Relaxed crystal structures

LiAlGeO4 (P4122), relaxed in r2SCANh:
{"group": "P4_122", "cell": {"a": 5.673, "c": 8.02}, "sites": [["Al", "4a", 0, 0.2452, 0], ["Ge", "4b", 0.5, 0.2444, 0], ["Li", "4c", 0.2488, 0.2488, 0.375], ["O", "8d", 0.9725, 0.2521, 0.2374], ["O", "8d", 0.5256, 0.2523, 0.2362]]}

Li2GeO3 (C2/m), relaxed in r2SCANh:
{"group": "C2/m", "cell": {"a": 4.926, "b": 8.513, "c": 5.026, "beta": 109.38}, "sites": [["Ge", "4g", 0, 0.1674, 0], ["Li", "2b", 0, 0.5, 0], ["Li", "2c", 0, 0, 0.5], ["Li", "4h", 0, 0.6604, 0.5], ["O", "4i", 0.2138, 0, 0.224], ["O", "8j", 0.2558, 0.3197, 0.2216]]}

MgBeGeO4 (Pnma), relaxed in r2SCANh:
{"group": "Pbnm", "cell": {"a": 4.517, "b": 9.85, "c": 5.739}, "sites": [["Ge", "4a", 0, 0, 0], ["Mg", "4c", 0.983, 0.2742, 0.25], ["Be", "4c", 0.4179, 0.0896, 0.25], ["O", "4c", 0.7678, 0.0809, 0.25], ["O", "4c", 0.267, 0.4343, 0.25], ["O", "8d", 0.2478, 0.1487, 0.0221]]}

Mg2GeO4 (P4122), relaxed in r2SCAN:
{"group": "P4_122", "cell": {"a": 5.915, "c": 8.243}, "sites": [["Mg", "4a", 0, 0.2502, 0], ["Ge", "4b", 0.5, 0.2469, 0], ["Mg", "4c", 0.2496, 0.2496, 0.375], ["O", "8d", 0.9661, 0.2686, 0.2513], ["O", "8d", 0.5176, 0.2687, 0.2312]]}

Mg2GeO4 (P4122), relaxed in r2SCANh:
{"group": "P4_122", "cell": {"a": 5.898, "c": 8.209}, "sites": [["Mg", "4a", 0, 0.2502, 0], ["Ge", "4b", 0.5, 0.2471, 0], ["Mg", "4c", 0.2496, 0.2496, 0.375], ["O", "8d", 0.9657, 0.269, 0.2516], ["O", "8d", 0.5179, 0.2691, 0.2312]]}
